Relaxed structures: I4/mmm In(101) on R-3m B13C2(0001)

3 cells of In(101) on 1 of B13C2(0001), with [13-1] along [11-20]; the film is strained by −1.5% and −2.1% in the plane and +3.0% along its normal. The learned potential PET-MAD placed the film on the substrate, for up to three pairs of terminations. DFT then relaxed up to 6 Å on each side of the interface, with the rest of the substrate held and the rest of the film rigid, and the same atoms of each slab alone.

The interface (39 B, 6 C and 15 In atoms), relaxed in r2SCAN+rVV10:
60
Lattice="5.6441 0 0 -2.822 4.8879 0 0 0 38.4" pbc="T T F"
B -1.826 4.305 7.215
B -1.056 2.873 7.679
B 0.608 2.909 7.74
B -0.195 4.368 7.674
C 5.623 0.011 8.199
B -0.121 1.576 8.551
B 1.394 4.205 8.555
B -1.551 4.153 8.92
B 1.381 2.46 9.183
B 2.794 0.115 9.34
B 4.121 2.409 9.34
C 2.718 1.69 9.583
B -0.035 2.196 10.303
B 0.902 3.821 10.303
B -0.895 3.775 10.406
B 2.723 1.7 11.026
B 0 1.031 11.65
B -1.929 4.372 11.65
B 1.929 4.372 11.65
C 2.822 1.629 12.443
B 1.454 0.84 12.719
B 4.19 0.84 12.719
B 2.822 3.209 12.719
B 0 1.679 13.319
B -1.368 4.048 13.319
B 1.368 4.048 13.319
C 0 3.259 13.595
B 0.9 0.522 14.398
B 4.733 0.524 14.396
B 2.818 3.848 14.387
B -0.001 3.279 15.018
B 1.908 1.106 15.707
B 3.736 1.104 15.705
B 2.822 2.677 15.675
C 0 3.279 16.465
B -1.371 2.488 16.736
B 1.37 2.489 16.739
B -0.001 4.849 16.787
B 2.825 3.366 17.336
B 1.346 0.794 17.409
B 4.297 0.794 17.404
C -0.001 0.024 17.693
B 2.823 0.679 18.403
B 1.947 2.183 18.375
B 3.708 2.182 18.372
In -0.009 2.766 19.606
In 2.75 4.329 19.88
In 2.715 0.553 20.793
In 0.116 0.243 22.878
In 0.186 3.311 22.962
In 3.034 2.107 23.109
In 0.186 0.303 25.997
In 3.008 1.932 25.997
In 0.186 3.562 25.997
In 2.08 0.277 28.728
In -0.742 1.907 28.728
In 2.08 3.536 28.728
In 3.974 0.27 31.486
In 1.151 1.899 31.486
In -1.671 3.529 31.486

The strained slab of I4/mmm In(101) alone (15 In atoms), relaxed in r2SCAN+rVV10:
15
Lattice="5.6441 0 0 -2.822 4.8879 0 0 0 24" pbc="T T F"
In 3.259 0.459 6.355
In 0.437 2.088 6.355
In 3.259 3.718 6.355
In 5.127 0.42 9.172
In 2.305 2.05 9.172
In -0.517 3.679 9.172
In 1.391 0.44 11.982
In 4.213 2.069 11.982
In 1.391 3.698 11.982
In 3.285 0.414 14.714
In 0.463 2.043 14.714
In 3.285 3.672 14.714
In 5.179 0.406 17.472
In 2.357 2.036 17.472
In -0.466 3.665 17.472

The interface (39 B, 6 C and 15 In atoms), relaxed in r2SCAN+rVV10:
60
Lattice="5.6441 0 0 -2.822 4.8879 0 0 0 38.4" pbc="T T F"
B -0.815 2.797 7.036
B 0.816 2.796 7.036
B 0.001 4.207 7.048
C -0.001 0.007 7.835
B 0.001 1.542 7.942
B -1.491 4.125 7.949
B 1.492 4.125 7.946
B 2.821 0.084 8.588
B 1.478 2.41 8.574
B 4.166 2.413 8.575
C 2.823 1.639 8.902
B 0 2.2 9.632
B -0.918 3.792 9.634
B 0.917 3.79 9.635
B 2.822 1.654 10.344
B 0 1.054 10.953
B -1.91 4.363 10.952
B 1.911 4.362 10.954
C 2.822 1.629 11.76
B 1.454 0.84 12.036
B 4.19 0.84 12.036
B 2.822 3.209 12.036
B 0 1.679 12.636
B -1.368 4.048 12.636
B 1.368 4.048 12.636
C 0 3.259 12.912
B 0.908 0.518 13.72
B 4.737 0.518 13.72
B 2.822 3.844 13.687
B 0.001 3.346 14.332
B 2.823 2.664 14.934
B 1.887 1.12 15.037
B 3.76 1.121 15.037
C 0.001 3.348 15.786
B -1.358 2.508 16.02
B 1.359 2.508 16.021
B 2.822 0.029 16.164
B 2.822 3.408 16.511
B 1.337 0.851 16.775
B 4.311 0.853 16.78
C 0.001 0.03 17.129
B 1.932 2.308 17.69
B 3.711 2.311 17.689
B 2.821 0.783 17.806
B 2.827 3.8 18.251
In 0.008 3.338 18.762
In 2.8 0.93 20.44
In 2.793 4.177 20.681
In -0.152 2.251 21.513
In -0.858 4.659 23.305
In 2.042 2.993 23.452
In 1.088 1.234 26.003
In 3.91 2.864 26.003
In 1.088 4.493 26.003
In 2.982 1.209 28.734
In 0.16 2.838 28.734
In 2.982 4.467 28.734
In 4.876 1.201 31.493
In 2.054 2.831 31.493
In -0.769 4.46 31.493

The slab of R-3m B13C2(0001) alone (39 B and 6 C atoms), relaxed in r2SCAN+rVV10:
45
Lattice="5.6441 0 0 -2.822 4.8879 0 0 0 25.6" pbc="T T F"
B -0.815 2.797 7.246
B 0.816 2.796 7.245
B 0.001 4.207 7.257
C -0.001 0.007 8.044
B 0.001 1.542 8.152
B -1.491 4.125 8.159
B 1.492 4.125 8.156
B 2.821 0.084 8.797
B 1.478 2.41 8.784
B 4.166 2.413 8.785
C 2.823 1.639 9.111
B 0 2.2 9.841
B -0.918 3.792 9.844
B 0.917 3.79 9.845
B 2.822 1.654 10.553
B 0 1.054 11.162
B -1.91 4.363 11.162
B 1.911 4.362 11.164
C 2.822 1.629 11.969
B 1.454 0.84 12.245
B 4.19 0.84 12.245
B 2.822 3.209 12.245
B 0 1.679 12.846
B -1.368 4.048 12.846
B 1.368 4.048 12.846
C 0 3.259 13.122
B 0.897 0.516 13.927
B 4.747 0.516 13.927
B 2.822 3.836 13.9
B 0 3.329 14.541
B 2.822 2.657 15.166
B 1.895 1.113 15.256
B 3.749 1.113 15.256
C 0 3.336 15.988
B -1.326 2.49 16.244
B 1.325 2.49 16.244
B 0 4.883 16.369
B 2.822 3.371 16.692
B 1.308 0.842 17.02
B 4.336 0.842 17.02
C 0 0.003 17.399
B 2.822 0.874 17.822
B 1.955 2.292 17.902
B 3.689 2.292 17.902
B 2.823 3.712 18.368

The interface (39 B, 6 C and 15 In atoms), relaxed in r2SCAN+rVV10:
60
Lattice="5.6441 0 0 -2.822 4.8879 0 0 0 38.4" pbc="T T F"
C 2.825 4.881 7.303
B 0.002 1.476 7.622
B -1.534 4.137 7.615
B 1.543 4.139 7.623
B 2.824 0.022 8.079
C 2.826 1.62 8.096
B 1.439 2.423 8.083
B 4.212 2.425 8.076
B -0.001 2.237 9.134
B -0.881 3.76 9.133
B 0.88 3.76 9.134
B 2.814 1.642 9.566
B 0.001 1.02 10.366
B -1.933 4.378 10.363
B 1.938 4.378 10.364
C 2.821 1.63 11.033
B 1.454 0.84 11.408
B 4.19 0.84 11.408
B 2.822 3.209 11.408
B 0 1.679 12.008
B -1.368 4.048 12.008
B 1.368 4.048 12.008
C 0 3.259 12.284
B 0.893 0.515 13.076
B 4.751 0.515 13.076
B 2.822 3.857 13.076
B 0 3.259 13.721
B 1.893 1.087 14.4
B 3.738 1.108 14.373
B 2.825 2.674 14.363
C 0.031 3.28 15.164
B 1.382 2.445 15.431
B -1.336 2.479 15.424
B -0.005 4.866 15.447
B 2.859 3.304 16.032
B 4.292 0.817 16.054
B 1.345 0.781 16.151
C 2.792 4.867 16.528
B 2.869 0.66 17.109
B 1.995 2.182 17.105
B 3.807 2.182 17.096
B 1.921 4.147 17.551
B 0.196 4.331 18.245
B -0.701 2.832 18.277
B 1.003 2.883 18.275
In -1.764 4.378 19.81
In 4.105 1.107 19.917
In 1.382 2.465 20.6
In 0.576 4.039 23.022
In 0.597 0.651 23.081
In 3.512 2.35 23.07
In 2.531 0.734 25.852
In -0.291 2.363 25.852
In 2.531 3.993 25.852
In 4.425 0.708 28.583
In 1.602 2.338 28.583
In -1.22 3.967 28.583
In 0.674 0.701 31.341
In 3.496 2.33 31.341
In 0.674 3.96 31.341
